Relaxed structures from a DFT study of a regular Al-O bond near the interface of amorphous Al2O3 on amorphous In3GaZn2O8

They can include metastable forms and reference structures, such as a clean host or a free molecule. Learned potentials proposed many of the starting structures, and made any amorphous part.

A reaction's end (Al52Ga10H2In30O158Zn20), relaxed in r2SCAN:
272
Lattice="11 0 0 0 11 0 0 0 26.1985" pbc="T T T"
O 7.553 9.484 0.242
O 0.35 10.078 0.204
In 8.249 3.524 0.399
In 2.563 3.745 0.646
O 5.55 7.168 0.625
Zn 3.619 0.339 0.779
Zn 6.963 0.25 0.819
O 9.239 5.188 1.004
O 5.982 3.195 1.149
Ga 5.738 5.275 1.051
In 3.474 7.456 1.105
In 9.407 9.117 1.086
O 1.325 7.74 1.16
O 3.861 5.221 1.415
In 0.101 6.035 1.423
Zn 0.051 2.417 1.63
O 9.183 2.24 1.706
O 3.284 9.674 1.734
O 3.299 2.038 1.908
Zn 1.349 9.73 1.958
O 1.047 3.972 2.269
O 5.855 0.115 2.418
O 9.45 7.495 2.405
O 0.869 0.789 2.562
O 8.857 10.533 2.56
O 6.538 5.636 2.75
Zn 8.47 5.729 2.714
In 5.338 2.123 2.79
O 3.941 7.26 3.165
Zn 4.127 5.19 3.421
Ga 10.327 0.093 3.512
Ga 2.344 1.547 3.467
Zn 8.87 2.736 3.529
O 0.575 6.509 3.607
O 0.245 9.441 3.622
In 4.29 9.455 3.568
O 7.166 1.972 3.931
O 9.447 4.509 4.01
Ga 10.2 7.733 4.115
In 7.268 10.703 4.139
O 4.718 3.528 4.194
O 6.162 8.921 4.196
O 3.553 0.373 4.26
In 0.653 4.432 4.312
Zn 2.314 7.122 4.288
O 10.053 1.516 4.593
In 6.427 6.886 4.567
O 2.658 5.29 4.821
O 1.777 2.581 4.881
O 8.549 7.132 5.005
O 2.944 8.724 5.207
Zn 1.18 9.5 5.367
O 8.861 10.169 5.546
In 6.312 2.88 5.621
O 6.862 4.997 5.672
O 10.858 8.098 5.89
Zn 4.302 0.506 6.036
O 6.335 0.489 5.957
In 8.967 4.985 6.065
In 3.137 3.901 6.203
O 5.142 6.912 6.245
O 0.119 4.847 6.298
In 9.174 1.048 6.459
Zn 1.179 1.599 6.518
O 4.509 2.378 6.599
O 8.13 2.947 6.732
In 8.893 8.411 6.832
O 1.181 10.665 6.854
Zn 0.392 6.566 7.064
In 3.886 8.25 7.101
Zn 5.868 5.477 7.305
O 10.612 2.019 7.493
O 4.299 10.292 7.586
O 2.122 2.838 7.734
O 9.37 6.425 7.652
O 1.792 7.756 7.85
O 7.153 8.73 7.928
In 6.435 10.755 7.965
O 4.176 4.715 8.064
Ga 0.943 9.469 8.202
O 8.368 0.527 8.35
In 3.998 2.54 8.691
In 7.792 2.763 8.838
O 10.184 9.149 8.764
O 5.957 1.703 8.874
O 6.835 4.823 8.899
In 0.377 3.008 9.112
O 4.373 8.017 9.206
Zn 8.655 5.58 9.256
O 9.441 3.831 9.7
Zn 2.288 7.488 9.795
In 6.559 8.147 9.846
O 1.824 9.628 9.826
In 3.958 10.088 9.838
O 3.285 1.056 9.977
In 4.843 5.189 10.037
In 9.296 0.056 10.133
O 6.08 10.192 10.165
O 10.896 1.296 10.326
Ga 10.167 8.04 10.312
O 1.867 3.717 10.376
O 8.503 7.214 10.371
O 0.53 6.878 10.58
Zn 1.53 0.421 10.654
O 4.658 3.235 10.703
O 7.961 1.629 10.831
Zn 5.962 1.556 10.866
O 3.206 6.292 11.035
O 6.009 6.519 11.117
O 9.878 9.505 11.488
Ga 3.038 2.745 11.562
In 1.426 5.282 11.803
In 9.149 2.912 11.913
O 3.726 9.509 11.979
Zn 7.864 6.449 12.119
O 2.143 1.285 12.305
In 4.479 7.463 12.28
O 10.832 3.947 12.364
O 7.907 4.586 12.502
O 5.24 1.192 12.614
O 6.235 8.546 12.7
O 2.91 4.08 12.843
Zn 5.516 10.318 12.755
O 10.071 1.32 13.234
Ga 9.934 8.986 13.272
O 8.713 7.595 13.476
Ga 0.868 1.439 13.571
In 2.473 9.475 13.637
O 0.632 8.401 13.725
O 7.752 2.336 14.012
O 0.875 5.673 13.954
O 3.406 7.535 14.001
Ga 5.901 2.022 14.085
Al 10.939 4.223 14.077
O 5.69 3.868 14.216
Al 7.517 4.227 14.184
Zn 3.86 4.498 14.357
In 7.136 8.513 14.58
O 6.364 10.485 14.642
O 1.354 10.97 14.573
O 0.908 2.894 14.701
O 9.422 9.931 14.805
O 9.39 4.517 14.872
Al 0.742 7.086 14.912
In 9.117 1.073 15.108
O 7.248 5.767 15.272
O 3.068 9.395 15.721
O 10.19 7.244 15.828
Al 3.636 7.647 15.844
O 5.276 1.625 15.865
H 7.711 3.263 15.936
O 4.061 5.778 15.895
Al 8.955 5.947 15.864
H 7.011 3.494 16.001
O 5.615 7.719 15.957
O 1.912 6.877 16.189
Al 6.136 0.098 16.257
O 2.995 3.537 16.262
Al 9.777 8.96 16.287
Al 1.823 10.539 16.268
Al 5.78 5.898 16.383
Al 1.184 2.661 16.452
O 10.316 2.11 16.635
O 8.078 8.542 16.625
O 7.804 0.516 16.745
Al 2.371 5.2 16.692
O 2 1.17 16.89
Al 4.53 2.887 16.928
O 0.288 9.725 16.935
O 0.633 4.313 17.05
O 5.714 4.218 17.251
O 8.856 5.131 17.44
O 5.496 9.891 17.382
Al 9.767 3.575 17.475
Al 6.544 8.319 17.488
O 3.846 7.776 17.862
O 8.036 2.911 18.038
O 6.64 6.438 17.961
Al 7.252 4.496 18.154
O 2.589 10.29 18.206
Al 4.087 9.435 18.336
Al 7.918 1.228 18.366
O 4.214 2.03 18.418
O 2.54 5.326 18.447
Al 2.533 1.163 18.712
Al 0.832 9.649 18.677
O 1.431 2.599 18.859
Al 2.706 6.987 18.951
Al 1.101 4.396 19.097
O 6.47 0.609 19.175
O 10.215 3.525 19.236
O 1.329 8.03 19.164
O 6.815 8.586 19.246
O 10.155 9.12 19.285
O 9.345 0.888 19.367
O 0.022 5.786 19.44
O 0.796 0.23 19.586
Al 10.894 1.872 19.583
Al 7.209 6.859 19.702
O 7.502 4.825 19.897
Al 10.668 7.473 19.916
Al 5.077 1.585 19.951
Al 9.432 5.085 20.006
O 8.922 6.86 20.055
O 4.518 9.407 20.138
Al 6.369 10.035 20.299
Al 9.476 10.37 20.281
O 3.356 0.932 20.393
O 3.411 6.82 20.556
O 5.906 2.889 20.948
O 1.816 4.359 20.919
O 5.912 6.449 20.873
O 7.964 10.244 21.081
O 0.422 1.926 21.317
Al 6.117 4.694 21.326
Al 4.803 7.818 21.297
O 5.561 0.42 21.392
Al 0.943 0.212 21.495
Al 3.788 10.541 21.481
O 0.156 7.451 21.631
O 2.08 9.86 21.562
O 9.834 4.667 21.667
Al 2.929 5.539 21.658
O 10.403 10.42 21.759
O 6.145 8.838 21.97
Al 1.363 3.13 22.105
O 4.349 4.611 22.207
Al 6.487 1.735 22.292
Al 1.695 8.185 22.405
Al 0.111 5.785 22.559
O 3.611 8.291 22.596
O 8.153 2.31 22.689
Al 7.54 9.601 22.667
O 7.168 4.883 22.833
O 1.883 6.335 22.835
O 2.756 2.434 23.005
Al 8.797 4.102 22.99
O 3.974 10.94 23.299
O 0.64 4.075 23.356
O 1.01 0.436 23.453
Al 4.127 3.433 23.518
O 8.954 8.91 23.484
Al 10.426 10.006 23.453
O 7.024 0.104 23.583
O 5.575 2.424 23.683
O 9.814 5.91 23.799
Al 2.646 0.884 23.895
O 0.726 8.822 23.87
O 4.971 6.434 24.096
Al 6.524 5.772 24.246
Al 4.116 7.907 24.223
Al 8.506 1.489 24.256
Al 9.216 7.394 24.439
Al 5.4 10.805 24.355
O 9.815 0.332 24.577
O 9.324 3.371 24.605
O 5.36 9.101 24.82
O 7.521 7.124 24.855
Al 0.049 3.868 24.98
O 3.99 3.4 25.299
Al 0.522 0.62 25.367
O 2.79 8.054 25.353
O 2.343 0.64 25.571
Al 5.667 2.594 25.594
O 6.573 4.609 25.578
Al 0.998 8.418 25.633
O 7.441 1.792 25.656
O 5.172 0.774 25.826
O 10.238 7.786 25.811
Al 6.52 8.222 25.841
O 0.444 2.344 25.866
O 1.008 4.968 25.977

A reaction's end (Al52Ga10H2In30O158Zn20), relaxed in r2SCAN:
272
Lattice="11 0 0 0 11 0 0 0 26.1985" pbc="T T T"
O 0.376 10.14 0.192
In 8.315 3.511 0.3
O 7.527 9.455 0.255
In 2.535 3.764 0.596
O 5.577 7.118 0.615
Zn 6.887 0.209 0.828
Zn 3.561 0.384 0.762
O 9.257 5.195 0.987
Ga 5.739 5.229 1.054
In 3.496 7.456 1.09
In 9.393 9.153 1.116
O 5.955 3.182 1.153
O 1.347 7.78 1.175
O 3.855 5.215 1.416
In 0.111 6.073 1.42
Zn 0.041 2.49 1.57
O 9.174 2.272 1.707
O 3.283 9.712 1.722
O 3.293 2.071 1.909
Zn 1.342 9.756 1.947
O 1.036 4.024 2.264
O 9.425 7.513 2.433
O 5.845 0.12 2.466
O 0.854 0.847 2.552
O 8.846 10.56 2.589
Zn 8.462 5.725 2.68
In 5.324 2.139 2.813
O 6.532 5.623 2.768
O 3.957 7.287 3.154
Zn 4.114 5.199 3.407
Ga 10.335 0.151 3.497
Ga 2.338 1.575 3.457
Zn 8.86 2.759 3.524
In 4.304 9.498 3.545
O 0.573 6.551 3.624
O 0.235 9.483 3.623
O 7.155 1.993 3.957
O 9.437 4.533 4.019
Ga 10.183 7.759 4.133
O 4.701 3.548 4.233
O 6.157 8.948 4.23
In 7.274 10.721 4.175
O 3.565 0.419 4.272
In 0.644 4.469 4.312
Zn 2.329 7.154 4.274
O 10.013 1.525 4.628
In 6.42 6.904 4.567
O 2.656 5.321 4.825
O 1.766 2.608 4.871
O 8.537 7.154 5.048
O 2.969 8.752 5.203
Zn 1.19 9.507 5.349
O 8.834 10.175 5.613
In 6.335 2.901 5.654
O 6.853 5.011 5.7
O 10.851 8.129 5.905
Zn 4.328 0.525 6.047
O 6.379 0.527 6.025
In 8.96 5.035 6.065
In 3.173 3.89 6.154
O 0.105 4.861 6.318
O 5.178 6.967 6.284
In 9.122 1.055 6.5
Zn 1.187 1.592 6.48
O 4.538 2.389 6.635
O 8.15 2.986 6.799
O 1.245 10.668 6.837
In 8.877 8.432 6.876
Zn 0.403 6.593 7.06
In 3.898 8.304 7.11
Zn 5.867 5.506 7.327
O 10.638 1.898 7.53
O 4.308 10.347 7.628
O 2.126 2.857 7.695
O 9.375 6.457 7.676
O 1.797 7.795 7.856
O 7.166 8.783 8.026
In 6.433 10.804 8.049
O 4.187 4.735 8.084
Ga 0.925 9.501 8.19
O 8.361 0.594 8.46
In 3.984 2.579 8.708
O 10.18 9.187 8.793
In 7.795 2.817 8.903
O 6.85 4.866 8.944
O 5.95 1.758 8.957
In 0.37 3.023 9.034
O 4.362 8.076 9.234
Zn 8.658 5.65 9.28
O 9.492 3.91 9.753
Zn 2.322 7.557 9.791
O 1.789 9.707 9.82
In 6.547 8.197 9.931
In 3.921 10.155 9.874
O 3.221 1.134 10.033
In 4.858 5.23 10.05
O 6.042 10.233 10.243
In 9.251 0.134 10.269
O 1.798 3.698 10.348
Ga 10.177 8.105 10.347
O 8.521 7.252 10.444
O 10.822 1.435 10.461
O 0.553 6.94 10.581
Zn 1.448 0.455 10.69
O 4.613 3.292 10.736
O 7.976 1.779 10.945
Zn 5.975 1.737 10.958
O 3.217 6.32 11.018
O 6.023 6.536 11.186
Ga 2.984 2.725 11.561
O 9.928 9.543 11.576
In 1.43 5.292 11.673
In 9.35 3.049 11.893
O 3.638 9.497 11.987
Zn 7.89 6.454 12.182
O 2.061 1.293 12.346
In 4.469 7.473 12.323
O 10.841 4.288 12.63
O 7.914 4.566 12.581
O 5.246 1.237 12.654
O 6.175 8.633 12.734
Zn 5.428 10.367 12.682
O 2.776 4.101 12.785
O 9.982 1.483 13.347
Ga 9.947 8.917 13.362
O 8.607 7.657 13.526
Ga 0.82 1.388 13.657
In 2.369 9.336 13.652
O 0.572 8.123 13.785
O 3.37 7.486 14.013
O 5.399 3.754 14.113
Al 7.072 4.225 14.066
Ga 5.843 1.889 14.251
Al 0.098 4.268 14.369
Zn 3.583 4.429 14.424
H 10.118 5.89 14.411
O 7.64 2.534 14.495
O 1.212 10.828 14.547
In 7.11 8.684 14.606
O 6.357 10.678 14.654
O 0.927 2.769 14.826
O 1.38 5.374 14.83
O 9.429 9.923 14.853
H 8.831 3.389 15.052
Al 0.644 6.976 15.173
In 9.164 1.042 15.275
O 7.284 5.567 15.258
O 9.552 3.982 15.401
O 3.112 9.433 15.676
Al 9.039 5.871 15.823
O 4.011 5.802 15.891
Al 3.623 7.665 15.872
O 5.632 7.692 15.89
O 5.212 1.602 15.995
O 10.143 7.302 16.139
Al 6.126 0.111 16.348
O 2.964 3.542 16.308
Al 1.815 10.497 16.255
Al 5.742 5.871 16.361
O 1.907 7.117 16.416
Al 9.716 9.003 16.421
Al 1.227 2.596 16.615
Al 2.248 5.258 16.559
O 7.982 8.66 16.627
O 7.814 0.442 16.813
O 2.118 1.103 16.853
O 10.403 1.927 16.859
Al 4.492 2.921 16.98
O 0.271 9.77 16.962
O 0.554 4.271 17.115
O 5.724 4.207 17.185
Al 9.761 3.559 17.384
O 5.465 9.871 17.39
O 8.86 5.17 17.478
Al 6.484 8.291 17.485
O 8.013 2.889 17.84
O 6.615 6.436 17.919
O 3.932 7.772 17.873
Al 7.266 4.481 18.069
O 2.579 10.238 18.237
Al 7.9 1.247 18.382
O 2.491 5.317 18.354
Al 4.085 9.42 18.374
O 4.183 2.064 18.472
Al 2.539 1.112 18.704
O 1.411 2.552 18.746
Al 0.819 9.623 18.681
Al 2.677 6.973 18.844
Al 1.082 4.383 19.03
O 6.444 0.606 19.185
O 10.154 3.494 19.219
O 1.308 8.012 19.187
O 6.786 8.562 19.246
O 10.118 9.103 19.267
O 9.286 0.886 19.416
Al 10.855 1.848 19.496
O 0.021 5.75 19.505
O 0.765 0.209 19.563
Al 7.195 6.828 19.66
O 7.467 4.768 19.841
Al 10.642 7.447 19.913
Al 5.043 1.558 19.957
Al 9.409 5.047 19.985
O 8.898 6.825 20.035
O 4.514 9.395 20.159
Al 6.36 10.003 20.312
Al 9.452 10.35 20.285
O 3.339 0.883 20.4
O 3.423 6.796 20.463
O 1.858 4.29 20.826
O 5.914 6.421 20.849
O 5.885 2.863 20.933
O 7.948 10.199 21.103
O 0.422 1.923 21.251
Al 6.096 4.674 21.278
Al 4.789 7.781 21.254
O 5.544 0.388 21.419
Al 0.92 0.212 21.458
Al 2.93 5.508 21.547
Al 3.761 10.491 21.503
O 0.103 7.462 21.639
O 2.048 9.848 21.564
O 9.738 4.692 21.712
O 10.39 10.413 21.755
Al 1.383 3.108 22.044
O 6.133 8.784 21.973
O 4.343 4.596 22.164
Al 6.416 1.733 22.258
Al 1.676 8.164 22.376
Al 0.122 5.781 22.529
O 3.608 8.272 22.564
O 8.11 2.156 22.692
O 1.904 6.322 22.723
Al 7.544 9.5 22.668
O 7.14 4.794 22.8
Al 8.702 3.89 22.896
O 2.772 2.413 22.956
O 0.683 4.079 23.279
O 3.939 10.903 23.326
O 0.981 0.444 23.448
Al 10.452 9.989 23.448
Al 4.117 3.434 23.493
O 8.982 8.866 23.485
O 7.018 10.977 23.649
O 5.557 2.394 23.675
Al 2.621 0.896 23.88
O 0.745 8.809 23.874
O 10.135 5.971 23.984
O 5.002 6.4 24.081
Al 8.333 1.215 24.23
Al 6.549 5.716 24.223
Al 4.113 7.857 24.19
Al 5.36 10.742 24.377
O 9.28 3.526 24.544
Al 9.292 7.381 24.48
O 9.784 0.288 24.575
O 7.572 7.064 24.829
O 5.355 9.039 24.821
Al 10.978 4.111 24.88
Al 0.475 0.718 25.345
O 3.988 3.409 25.275
O 2.802 8.033 25.343
O 2.304 0.777 25.567
Al 5.659 2.596 25.593
O 6.571 4.558 25.564
Al 1.011 8.453 25.642
O 7.428 1.758 25.651
O 5.155 0.749 25.831
O 0.351 2.466 25.801
Al 6.542 8.162 25.815
O 10.239 7.855 25.88
O 1.045 5.046 25.965

A reaction's end (Al52Ga10H2In30O158Zn20), relaxed in r2SCAN:
272
Lattice="11 0 0 0 11 0 0 0 26.1985" pbc="T T T"
O 7.54 9.477 0.248
O 0.335 10.073 0.209
In 8.238 3.521 0.403
In 2.554 3.752 0.645
O 5.543 7.165 0.625
Zn 6.938 0.241 0.818
Zn 3.596 0.346 0.776
O 9.225 5.186 1.011
Ga 5.73 5.274 1.052
In 3.467 7.459 1.105
In 9.395 9.113 1.088
O 5.973 3.194 1.154
O 1.317 7.737 1.159
O 3.853 5.223 1.419
In 0.09 6.033 1.423
Zn 0.046 2.426 1.629
O 9.178 2.244 1.715
O 3.273 9.679 1.736
O 3.292 2.045 1.91
Zn 1.339 9.723 1.959
O 1.037 3.985 2.271
O 5.85 0.115 2.432
O 9.446 7.494 2.413
O 0.864 0.797 2.564
O 8.853 10.528 2.572
Zn 8.459 5.731 2.72
In 5.33 2.124 2.8
O 6.526 5.638 2.759
O 3.94 7.269 3.166
Zn 4.129 5.196 3.423
Ga 10.325 0.1 3.511
Ga 2.339 1.552 3.47
Zn 8.87 2.739 3.538
O 0.575 6.519 3.616
O 0.242 9.445 3.628
In 4.291 9.468 3.564
O 7.163 1.976 3.941
O 9.443 4.514 4.019
Ga 10.195 7.739 4.124
O 4.714 3.534 4.206
O 6.158 8.929 4.209
In 7.268 10.707 4.152
O 3.56 0.39 4.265
In 0.653 4.445 4.319
Zn 2.318 7.133 4.294
O 10.049 1.514 4.605
In 6.421 6.893 4.578
O 2.662 5.3 4.829
O 1.775 2.591 4.883
O 8.544 7.138 5.017
O 2.953 8.738 5.21
Zn 1.182 9.498 5.371
In 6.32 2.887 5.633
O 8.851 10.172 5.569
O 6.857 5.004 5.689
O 10.851 8.106 5.899
Zn 4.306 0.518 6.043
O 6.339 0.497 5.976
In 8.966 5 6.071
In 3.15 3.903 6.199
O 0.118 4.855 6.309
O 5.154 6.933 6.27
In 9.174 1.051 6.475
Zn 1.18 1.605 6.516
O 4.521 2.388 6.616
O 8.139 2.958 6.749
In 8.884 8.419 6.85
O 1.176 10.673 6.851
Zn 0.397 6.579 7.07
In 3.896 8.277 7.113
Zn 5.866 5.487 7.324
O 10.621 2.004 7.519
O 4.29 10.32 7.609
O 2.131 2.843 7.73
O 9.37 6.436 7.66
O 1.806 7.779 7.839
O 7.156 8.747 7.972
In 6.43 10.771 7.991
O 4.181 4.726 8.086
Ga 0.944 9.479 8.204
O 8.367 0.547 8.373
In 4.001 2.557 8.707
O 10.187 9.161 8.781
O 5.959 1.72 8.902
In 7.799 2.773 8.855
O 6.843 4.827 8.919
In 0.394 3.022 9.108
O 4.365 8.045 9.237
Zn 8.649 5.606 9.262
O 9.459 3.858 9.721
Zn 2.33 7.485 9.778
O 1.817 9.669 9.824
In 6.567 8.181 9.906
In 3.946 10.123 9.864
O 3.261 1.099 10.025
In 4.862 5.188 10.064
In 9.288 0.051 10.151
O 6.067 10.223 10.181
Ga 10.191 8.032 10.32
O 10.855 1.343 10.381
O 1.88 3.712 10.379
O 8.508 7.224 10.396
O 0.585 6.882 10.521
Zn 1.488 0.428 10.676
O 4.665 3.24 10.723
Zn 5.979 1.618 10.913
O 7.97 1.648 10.864
O 3.233 6.289 11.053
O 6.023 6.518 11.154
O 9.885 9.501 11.505
Ga 3.035 2.699 11.565
In 1.478 5.269 11.824
In 9.246 2.92 11.863
O 3.701 9.538 11.997
H 10.005 5.809 12.11
Zn 7.83 6.407 12.145
O 2.102 1.261 12.335
In 4.472 7.489 12.292
O 10.925 3.889 12.426
H 10.057 6.428 12.516
O 7.947 4.518 12.568
O 5.288 1.246 12.677
O 6.206 8.598 12.682
O 2.92 4.037 12.845
Zn 5.477 10.364 12.787
O 10.002 1.367 13.302
Ga 9.896 8.995 13.299
O 8.633 7.63 13.502
Ga 0.823 1.431 13.602
In 2.429 9.467 13.638
O 0.595 8.361 13.705
O 0.94 5.637 14.01
O 3.376 7.531 14
Al 10.985 4.195 14.148
Ga 5.881 2.047 14.202
O 5.675 3.895 14.231
Al 7.519 4.209 14.254
Zn 3.84 4.48 14.368
O 7.695 2.409 14.457
In 7.092 8.547 14.59
O 1.287 10.936 14.584
O 6.323 10.493 14.671
O 0.929 2.852 14.761
O 9.404 9.934 14.832
Al 0.747 7.076 14.926
O 9.447 4.505 14.972
In 9.132 1.078 15.221
O 7.269 5.694 15.336
O 3.052 9.388 15.716
O 10.194 7.245 15.829
Al 3.622 7.639 15.847
O 5.227 1.587 15.931
O 4.035 5.77 15.893
Al 8.964 5.955 15.922
O 5.604 7.686 15.938
O 1.903 6.891 16.217
Al 6.123 0.08 16.299
O 2.99 3.53 16.297
Al 9.756 8.949 16.303
Al 1.804 10.52 16.272
Al 5.759 5.856 16.377
Al 1.216 2.639 16.521
O 8.067 8.477 16.627
O 10.372 2.06 16.708
Al 2.357 5.199 16.691
O 7.808 0.406 16.796
O 2.045 1.136 16.889
O 0.272 9.712 16.945
Al 4.522 2.878 16.962
O 0.624 4.32 17.04
O 5.72 4.189 17.219
Al 9.764 3.581 17.409
O 5.479 9.853 17.394
O 8.874 5.16 17.505
Al 6.525 8.283 17.489
O 8.023 2.892 17.839
O 3.837 7.757 17.863
O 6.607 6.418 17.958
Al 7.25 4.468 18.107
O 2.574 10.259 18.229
Al 4.072 9.41 18.348
Al 7.896 1.235 18.351
O 2.527 5.315 18.447
O 4.189 2.043 18.461
Al 2.525 1.139 18.719
Al 0.816 9.631 18.683
O 1.411 2.588 18.805
Al 2.689 6.974 18.95
Al 1.085 4.389 19.084
O 6.447 0.621 19.172
O 10.178 3.509 19.198
O 1.306 8.011 19.172
O 6.799 8.565 19.247
O 10.132 9.111 19.29
O 9.306 0.9 19.375
Al 10.866 1.866 19.543
O 0.013 5.771 19.453
O 0.768 0.224 19.566
Al 7.187 6.833 19.688
O 7.478 4.767 19.865
Al 10.639 7.457 19.918
Al 5.052 1.573 19.974
Al 9.409 5.059 19.969
O 8.897 6.831 20.041
O 4.505 9.387 20.144
Al 6.352 10.021 20.291
Al 9.452 10.372 20.274
O 3.324 0.909 20.412
O 3.403 6.806 20.552
O 1.812 4.334 20.903
O 5.903 6.422 20.868
O 5.889 2.865 20.968
O 7.941 10.235 21.078
O 0.413 1.924 21.282
Al 6.108 4.668 21.317
Al 4.796 7.796 21.299
O 5.54 0.396 21.394
Al 0.926 0.211 21.472
Al 3.765 10.509 21.488
O 9.807 4.656 21.646
Al 2.914 5.521 21.646
O 0.12 7.449 21.634
O 2.049 9.844 21.554
O 10.382 10.428 21.751
O 6.135 8.812 21.977
Al 1.346 3.117 22.093
O 4.334 4.599 22.207
Al 6.476 1.707 22.304
Al 1.67 8.174 22.397
Al 0.082 5.775 22.539
O 3.594 8.289 22.589
O 8.14 2.297 22.692
Al 7.524 9.591 22.664
O 7.152 4.869 22.829
O 1.86 6.322 22.812
O 2.738 2.429 23.006
Al 8.782 4.091 22.977
O 0.615 4.064 23.341
O 3.951 10.927 23.303
O 0.988 0.435 23.443
Al 10.415 10.009 23.444
Al 4.114 3.421 23.516
O 8.943 8.91 23.483
O 7.002 0.096 23.579
O 5.558 2.405 23.69
O 9.797 5.9 23.791
Al 2.623 0.877 23.888
O 0.711 8.818 23.868
O 4.961 6.435 24.09
Al 6.512 5.766 24.239
Al 4.102 7.907 24.216
Al 8.502 1.497 24.264
Al 9.207 7.389 24.432
Al 5.38 10.803 24.357
O 9.801 0.328 24.58
O 9.309 3.364 24.603
O 7.511 7.118 24.849
O 5.345 9.098 24.823
Al 0.036 3.864 24.971
O 3.978 3.397 25.3
Al 0.504 0.617 25.369
O 2.778 8.048 25.351
O 2.323 0.635 25.566
Al 5.655 2.59 25.597
O 6.56 4.606 25.577
Al 0.984 8.414 25.63
O 7.43 1.787 25.661
O 5.159 0.768 25.834
O 10.226 7.778 25.811
Al 6.51 8.216 25.835
O 0.427 2.342 25.865
O 0.994 4.964 25.971
